Relaxed structures from a DFT study of the intrinsic stacking fault on (111) in a random fcc Ir0.5Pt0.5 alloy

They can include metastable forms and reference structures, such as a clean host or a free molecule. Learned potentials proposed many of the starting structures, and made any amorphous part.

The alloy (36 Ir and 36 Pt atoms), relaxed in r2SCAN:
72
Lattice="8.2552 -4.7662 0 0 9.5323 0 1.3759 0.7944 13.5288" pbc="T T T"
Ir 8.311 -1.534 1.105
Pt 1.388 0.814 1.119
Ir 4.166 0.804 1.132
Ir 6.885 0.818 1.05
Ir 5.49 3.153 1.101
Pt 8.248 3.175 1.129
Ir 1.349 5.525 1.145
Pt 4.117 5.531 1.124
Pt 6.854 5.57 1.135
Pt 5.489 -1.571 1.154
Ir 2.751 3.159 1.16
Pt 2.752 7.922 1.159
Pt 6.885 -0.791 3.346
Pt 5.514 1.585 3.348
Ir 1.434 3.988 3.319
Pt 8.239 -3.158 3.35
Ir 4.103 -0.824 3.411
Pt 2.771 1.576 3.368
Pt 8.289 1.594 3.363
Ir 4.099 3.977 3.358
Pt 6.857 3.976 3.373
Ir 2.774 6.332 3.38
Ir 5.437 6.364 3.399
Ir 1.42 8.737 3.385
Pt 6.839 -2.376 5.631
Ir 2.799 -0.017 5.594
Ir 5.471 0.005 5.597
Pt 8.286 -0.001 5.603
Pt 1.394 2.386 5.611
Ir 4.151 2.365 5.594
Ir 6.854 2.362 5.637
Pt 8.255 4.732 5.605
Ir 2.768 4.78 5.581
Pt 5.45 4.755 5.614
Pt 1.394 7.167 5.642
Ir 4.117 7.175 5.638
Ir 5.48 -1.604 7.848
Ir 8.249 -1.569 7.847
Pt 1.37 0.778 7.843
Pt 4.134 0.762 7.827
Pt 6.911 0.777 7.818
Pt 2.764 3.209 7.823
Ir 1.402 5.569 7.845
Pt 5.517 3.191 7.862
Ir 8.261 3.159 7.892
Ir 4.084 5.622 7.873
Pt 6.851 5.574 7.872
Ir 2.737 7.929 7.88
Pt 8.238 -3.179 10.104
Ir 4.116 -0.847 10.074
Pt 6.843 -0.801 10.096
Pt 2.779 1.591 10.123
Pt 5.514 1.606 10.121
Pt 8.28 1.626 10.148
Pt 1.408 3.997 10.104
Ir 4.151 4.005 10.095
Ir 6.888 4.007 10.13
Ir 5.468 6.342 10.14
Ir 2.783 6.369 10.055
Ir 1.388 8.721 10.087
Ir 5.525 -1.601 12.354
Pt 8.253 -1.566 12.414
Pt 1.358 0.791 12.371
Pt 4.15 0.767 12.402
Ir 2.739 3.195 12.41
Pt 5.506 3.183 12.405
Ir 8.225 3.176 12.382
Ir 1.348 5.548 12.443
Pt 4.105 5.544 12.391
Ir 6.863 5.56 12.39
Pt 2.734 7.907 12.364
Ir 6.898 0.788 12.454

The alloy (36 Ir and 36 Pt atoms), relaxed in r2SCAN:
72
Lattice="8.2548 -4.7659 0 0 9.5319 0 -1.3758 0.7943 13.5312" pbc="T T T"
Pt 5.529 -3.153 1.128
Ir 1.398 -0.78 1.117
Ir 2.762 1.545 1.113
Pt 0.03 1.591 1.11
Ir 1.406 3.956 1.145
Pt 4.11 3.951 1.138
Ir 6.888 3.967 1.136
Pt 2.763 6.349 1.116
Ir 4.117 -0.758 1.185
Pt 6.89 -0.744 1.17
Ir 5.48 1.595 1.175
Pt 0.024 6.394 1.154
Ir 4.079 -2.351 3.365
Pt 6.864 -2.358 3.438
Ir 2.762 -0.016 3.365
Ir 5.462 0.003 3.409
Pt 6.897 2.346 3.398
Pt 1.375 2.412 3.41
Pt 4.111 2.387 3.404
Ir 0.012 4.76 3.412
Ir 2.718 4.799 3.383
Pt 5.501 4.783 3.379
Ir 1.405 7.143 3.409
Pt 0.031 9.502 3.393
Pt 5.487 -1.557 5.643
Pt 2.716 -1.549 5.641
Ir 6.869 0.748 5.606
Ir 1.387 0.811 5.615
Ir 4.107 0.798 5.599
Ir 2.736 3.162 5.635
Pt 1.36 5.534 5.612
Pt 4.118 5.56 5.596
Pt 6.915 -3.979 5.67
Pt 5.518 3.148 5.658
Ir 0.029 3.186 5.694
Ir -0.007 7.928 5.656
Pt 2.722 1.542 7.846
Pt 5.533 -3.137 7.914
Ir 4.109 -0.788 7.889
Ir 6.951 -0.808 7.877
Ir -0.01 1.598 7.883
Pt 5.514 1.55 7.865
Ir 1.368 3.947 7.898
Pt 4.111 3.972 7.884
Ir 6.91 3.984 7.873
Pt 0.016 6.358 7.88
Pt 2.76 6.375 7.912
Ir 1.333 8.752 7.879
Ir 4.117 -2.367 10.126
Pt 0.013 0 10.118
Ir 2.745 -0.041 10.085
Pt 5.502 -0.049 10.09
Pt 1.379 2.38 10.124
Pt 4.114 2.37 10.126
Pt 6.892 2.373 10.128
Ir 0.041 4.737 10.11
Ir 2.714 4.819 10.12
Pt 5.496 4.774 10.124
Ir 6.888 -2.36 10.165
Ir 1.394 7.139 10.159
Pt 2.739 -1.569 12.349
Ir 5.515 -1.628 12.325
Ir 1.328 5.55 12.33
Ir 6.912 -3.964 12.412
Ir 1.322 0.8 12.409
Pt 4.1 0.787 12.408
Pt 6.902 0.755 12.379
Ir -0.028 3.167 12.381
Pt 2.72 3.185 12.387
Pt 5.525 3.184 12.433
Pt 4.125 5.571 12.381
Ir 0.027 7.969 12.374

The alloy (36 Ir and 36 Pt atoms), relaxed in r2SCAN:
72
Lattice="8.2548 -4.7659 0 0 9.5319 0 0 -1.5886 13.53" pbc="T T T"
Pt 6.869 -3.979 1.1
Ir 2.766 -1.554 1.08
Ir 5.488 -1.561 1.122
Pt 8.235 -1.596 1.1
Pt 1.399 0.806 1.091
Ir 4.136 0.78 1.101
Ir 6.842 0.806 1.096
Pt 5.482 3.148 1.146
Ir 2.743 3.174 1.125
Pt 1.358 5.596 1.074
Pt 4.085 5.574 1.127
Ir 0.016 7.934 1.066
Pt 8.234 -4.734 3.398
Ir 4.164 -2.411 3.378
Ir 6.852 -2.379 3.42
Pt 2.76 0.015 3.418
Pt 5.51 0.006 3.368
Ir 1.389 2.405 3.416
Ir 4.099 2.408 3.36
Pt 6.907 2.396 3.358
Pt 0.048 4.741 3.391
Ir 2.809 4.722 3.397
Ir 5.468 4.788 3.413
Pt 1.438 7.139 3.391
Ir 2.758 -1.572 5.648
Ir 5.482 -1.586 5.608
Ir 8.251 -1.63 5.612
Pt 2.743 3.154 5.634
Pt 5.495 3.159 5.611
Pt 6.874 -3.944 5.662
Ir 1.404 0.802 5.694
Ir 4.111 0.768 5.658
Pt 6.893 0.763 5.666
Ir 1.371 5.56 5.668
Pt 4.092 5.599 5.66
Pt 0.029 7.937 5.678
Ir 5.485 -3.176 7.909
Ir 1.373 -0.782 7.871
Pt 4.109 -0.839 7.864
Pt 6.881 -0.837 7.862
Ir 0.066 1.577 7.872
Ir 2.746 1.575 7.891
Pt 5.488 1.59 7.893
Pt 1.381 3.973 7.883
Pt 4.13 3.993 7.919
Pt 6.906 4.009 7.918
Ir 0.023 6.364 7.877
Ir 2.708 6.373 7.874
Ir 4.12 -2.423 10.113
Pt 6.875 -2.433 10.104
Pt 2.746 0.003 10.127
Ir 1.407 2.351 10.127
Ir 4.077 2.435 10.137
Pt 6.878 2.4 10.139
Pt 0.032 4.763 10.125
Ir 5.485 4.781 10.143
Pt 1.395 7.148 10.131
Ir 8.252 -4.745 10.162
Pt 5.493 0.003 10.155
Ir 2.775 4.758 10.176
Ir 1.34 0.787 12.343
Ir 2.698 3.146 12.344
Ir 6.885 -4.02 12.352
Ir 2.74 -1.585 12.377
Pt 5.493 -1.599 12.401
Pt 8.254 -1.61 12.351
Pt 4.082 0.814 12.392
Pt 6.924 0.815 12.404
Pt 5.484 3.18 12.361
Ir 1.42 5.594 12.401
Pt 4.125 5.565 12.37
Ir 0.044 7.966 12.381

The alloy (36 Ir and 36 Pt atoms), relaxed in r2SCAN:
72
Lattice="8.2548 -4.7659 0 0 9.5319 0 1.3758 0.7943 13.5296" pbc="T T T"
Ir 5.501 -1.56 1.144
Pt 8.248 -1.552 1.093
Pt 1.391 0.808 1.063
Ir 4.117 0.751 1.099
Ir 6.844 0.799 1.124
Pt 5.476 3.134 1.123
Ir 2.736 3.194 1.101
Ir 8.27 3.17 1.061
Pt 1.385 5.606 1.084
Pt 4.108 5.555 1.123
Pt 6.879 5.554 1.064
Ir 2.769 7.979 1.089
Ir 4.115 -0.83 3.344
Ir 6.853 -0.805 3.322
Pt 2.762 1.623 3.342
Ir 5.464 6.399 3.33
Pt 1.383 8.71 3.315
Pt 8.225 -3.141 3.355
Pt 8.259 1.537 3.35
Pt 5.491 1.556 3.404
Ir 1.422 3.989 3.353
Ir 4.116 4.01 3.394
Pt 6.843 3.984 3.35
Ir 2.787 6.348 3.404
Pt 5.5 -1.544 5.643
Pt 8.274 -1.536 5.627
Pt 8.266 3.157 5.649
Pt 4.121 5.527 5.645
Pt 6.873 5.547 5.629
Ir 1.389 5.563 5.608
Ir 2.76 7.932 5.635
Pt 1.405 0.782 5.652
Ir 4.13 0.795 5.651
Ir 6.868 0.822 5.651
Ir 5.464 3.14 5.66
Ir 2.767 3.178 5.68
Pt 8.286 -3.134 7.917
Ir 4.089 -0.784 7.888
Ir 6.873 -0.793 7.92
Pt 5.481 1.541 7.882
Pt 8.269 1.549 7.872
Ir 2.741 1.606 7.88
Ir 1.448 3.963 7.891
Ir 4.126 3.955 7.912
Pt 6.867 3.968 7.913
Pt 2.772 6.361 7.907
Pt 5.523 6.381 7.935
Ir 1.41 8.748 7.877
Ir 6.861 -2.367 10.147
Pt 8.254 -0.057 10.118
Pt 2.771 0.002 10.132
Ir 5.493 -0.046 10.115
Pt 4.13 2.388 10.136
Ir 2.789 4.735 10.13
Ir 5.454 4.82 10.139
Pt 8.256 4.783 10.133
Pt 1.398 7.143 10.129
Ir 1.381 2.399 10.153
Pt 6.872 2.376 10.158
Ir 4.145 7.14 10.169
Pt 5.496 -1.584 12.389
Ir 8.261 -1.635 12.366
Ir 1.414 0.811 12.383
Ir 4.11 0.792 12.387
Pt 6.87 0.78 12.419
Ir 2.715 3.173 12.361
Pt 5.461 3.184 12.406
Pt 8.298 3.186 12.42
Pt 1.382 5.549 12.367
Ir 4.087 5.528 12.359
Pt 6.863 5.557 12.364
Ir 2.797 7.969 12.409

The alloy (36 Ir and 36 Pt atoms), relaxed in r2SCAN:
72
Lattice="8.2548 -4.7659 0 0 9.5319 0 -1.3758 0.7943 13.5309" pbc="T T T"
Pt 6.884 -3.967 1.07
Ir 2.781 -1.567 1.106
Ir 5.51 -1.562 1.144
Ir 4.119 0.741 1.111
Pt 1.398 0.801 1.085
Pt 5.475 3.136 1.132
Pt -0.007 3.219 1.112
Ir 2.735 3.188 1.111
Pt 4.119 5.545 1.115
Pt 1.389 5.601 1.096
Ir 0.027 7.932 1.081
Ir 6.844 0.799 1.162
Ir 5.468 -3.149 3.315
Ir 4.139 -0.818 3.327
Pt 6.869 3.994 3.318
Ir 2.781 6.348 3.345
Pt 1.399 8.712 3.337
Ir 6.847 -0.796 3.358
Pt -0.02 1.617 3.366
Pt 2.74 1.607 3.35
Pt 5.482 1.574 3.381
Ir 1.381 3.979 3.352
Ir 4.098 4.008 3.357
Pt 0.012 6.326 3.359
Pt 6.877 -2.358 5.604
Pt 4.092 -2.344 5.567
Ir 2.787 0.019 5.618
Ir 5.497 0.014 5.617
Ir 1.396 2.4 5.635
Ir 4.106 2.367 5.562
Pt 6.894 2.383 5.637
Pt 2.7 4.74 5.59
Ir -0.018 4.751 5.606
Pt 5.494 4.753 5.6
Ir 1.377 7.145 5.587
Pt 0.045 0.001 5.651
Pt 5.549 -3.14 7.917
Ir 4.132 -0.791 7.884
Ir 6.905 -0.784 7.888
Ir -0.008 1.584 7.909
Pt 2.701 1.552 7.872
Pt 5.488 1.577 7.87
Ir 1.342 3.955 7.897
Pt 4.13 3.963 7.9
Ir 6.901 3.993 7.914
Pt 0.039 6.35 7.899
Pt 2.777 6.373 7.902
Ir 1.365 8.739 7.887
Ir 4.106 -2.369 10.145
Pt 5.495 -0.053 10.136
Ir 2.753 -0.043 10.124
Pt 6.904 2.368 10.149
Ir 0.03 4.731 10.135
Ir 2.699 4.812 10.133
Ir 6.886 -2.367 10.166
Pt 0.034 0 10.151
Pt 1.387 2.393 10.158
Pt 4.123 2.384 10.186
Pt 5.506 4.778 10.158
Ir 1.394 7.135 10.185
Pt 4.111 5.554 12.349
Ir 6.927 -3.954 12.387
Pt 2.747 -1.585 12.387
Ir 5.518 -1.644 12.367
Ir 1.364 0.792 12.4
Pt 4.125 0.772 12.422
Pt 6.891 0.782 12.38
Ir -0.034 3.172 12.364
Pt 2.713 3.183 12.416
Pt 5.553 3.183 12.442
Ir 1.334 5.53 12.355
Ir 0.041 7.979 12.405

The alloy (36 Ir and 36 Pt atoms), relaxed in r2SCAN:
72
Lattice="8.2548 -4.7659 0 0 9.5319 0 0 -1.5886 13.5301" pbc="T T T"
Pt 6.885 -3.974 1.089
Ir 2.782 -1.561 1.11
Ir 5.519 -1.575 1.147
Pt 8.251 -1.557 1.127
Ir 4.122 0.743 1.111
Pt 1.4 0.804 1.098
Ir 6.848 0.791 1.142
Pt 5.479 3.14 1.133
Ir 2.736 3.194 1.107
Pt 1.392 5.605 1.104
Pt 4.119 5.551 1.123
Ir 0.025 7.942 1.074
Ir 5.466 -3.138 3.34
Ir 4.139 -0.808 3.343
Pt 6.878 3.985 3.334
Pt 8.234 -3.139 3.396
Pt 1.408 -0.832 3.352
Ir 6.842 -0.777 3.365
Pt 2.745 1.608 3.369
Pt 5.48 1.587 3.379
Ir 1.39 3.976 3.37
Ir 4.096 3.998 3.364
Pt 0.022 6.321 3.363
Ir 2.786 6.346 3.366
Pt 4.096 -2.351 5.587
Pt 6.86 -2.358 5.616
Ir 8.248 -0.054 5.567
Pt 0.038 -0.01 5.613
Ir 2.758 0.013 5.61
Ir 5.486 0.006 5.568
Ir 4.104 2.373 5.591
Pt 6.901 2.361 5.618
Pt 2.738 4.735 5.585
Pt 5.495 4.764 5.569
Ir 1.385 7.138 5.619
Ir 1.405 2.384 5.655
Ir 2.73 -1.574 7.823
Pt 6.887 0.748 7.834
Pt 4.104 0.777 7.829
Ir 0.034 3.152 7.825
Pt 1.371 5.578 7.827
Pt 6.907 -3.984 7.886
Ir 5.49 -1.593 7.855
Ir 1.361 0.803 7.869
Ir 2.725 3.155 7.89
Pt 5.487 3.155 7.867
Pt 4.131 5.577 7.899
Ir 0.029 7.966 7.867
Ir 4.111 -2.396 10.119
Pt 6.856 -2.394 10.129
Pt 2.741 0.006 10.143
Ir 1.414 2.366 10.114
Pt 6.891 2.43 10.129
Ir 4.092 2.455 10.147
Pt 0.034 4.733 10.137
Ir 8.245 -4.753 10.165
Pt 5.491 0.022 10.151
Ir 2.784 4.734 10.168
Ir 5.477 4.78 10.185
Pt 1.396 7.149 10.163
Ir 6.904 -4.009 12.384
Ir 2.739 -1.588 12.422
Pt 5.498 -1.603 12.433
Ir 1.349 0.793 12.379
Pt 4.097 0.791 12.42
Pt 6.929 0.801 12.431
Ir 2.711 3.147 12.367
Pt 0.019 3.164 12.406
Pt 5.495 3.167 12.377
Ir 1.411 5.59 12.413
Pt 4.118 5.573 12.404
Ir 0.05 7.966 12.403

The alloy (36 Ir and 36 Pt atoms), relaxed in r2SCAN:
72
Lattice="8.2548 -4.7659 0 0 9.5319 0 1.3758 0.7943 13.5284" pbc="T T T"
Pt 8.255 -1.55 1.148
Ir 4.123 0.737 1.128
Pt 1.403 0.8 1.101
Pt 5.481 3.139 1.142
Ir 2.737 3.194 1.126
Ir 8.279 3.172 1.075
Pt 4.13 5.547 1.135
Pt 1.39 5.605 1.115
Pt 6.894 5.563 1.1
Ir 2.779 7.962 1.136
Ir 5.525 -1.575 1.157
Ir 6.846 0.791 1.16
Ir 4.143 -0.814 3.339
Pt 8.273 1.559 3.35
Pt 6.878 3.984 3.339
Ir 5.462 6.387 3.337
Pt 8.241 -3.144 3.397
Ir 6.839 -0.786 3.38
Pt 2.751 1.616 3.376
Pt 5.48 1.584 3.386
Ir 1.391 3.981 3.375
Ir 4.095 4.001 3.36
Ir 2.783 6.353 3.374
Pt 1.409 8.708 3.357
Pt 6.865 -2.349 5.632
Ir 2.755 0.018 5.618
Ir 5.486 0.003 5.583
Ir 8.248 -0.048 5.58
Ir 4.105 2.374 5.614
Pt 6.898 2.36 5.629
Pt 2.737 4.742 5.596
Pt 5.498 4.773 5.58
Pt 8.287 4.762 5.624
Ir 1.376 7.136 5.632
Pt 4.093 7.192 5.611
Ir 1.401 2.396 5.667
Ir 1.368 0.81 7.83
Pt 4.105 0.756 7.823
Pt 6.877 0.758 7.823
Pt 5.477 3.171 7.847
Ir 8.287 3.196 7.829
Pt 1.38 5.571 7.844
Ir 5.476 -1.578 7.876
Ir 8.319 -1.6 7.851
Ir 2.74 3.16 7.864
Pt 4.129 5.578 7.881
Pt 6.905 5.598 7.883
Ir 2.721 7.964 7.851
Ir 8.254 -3.164 10.121
Pt 6.892 -0.855 10.093
Ir 4.131 -0.837 10.1
Pt 2.75 1.62 10.113
Pt 5.476 1.56 10.129
Pt 8.26 1.592 10.084
Ir 1.379 3.969 10.091
Ir 4.083 4.025 10.132
Pt 6.853 3.966 10.091
Ir 5.464 6.329 10.13
Pt 1.397 8.75 10.084
Ir 2.785 6.359 10.155
Pt 6.891 5.588 12.346
Pt 5.481 -1.573 12.418
Ir 8.308 -1.609 12.381
Ir 1.395 0.811 12.388
Ir 4.077 0.769 12.41
Pt 6.888 0.78 12.44
Ir 2.753 3.156 12.38
Pt 5.464 3.165 12.413
Pt 8.296 3.178 12.423
Pt 1.41 5.535 12.374
Ir 4.12 5.539 12.387
Ir 2.774 7.957 12.38
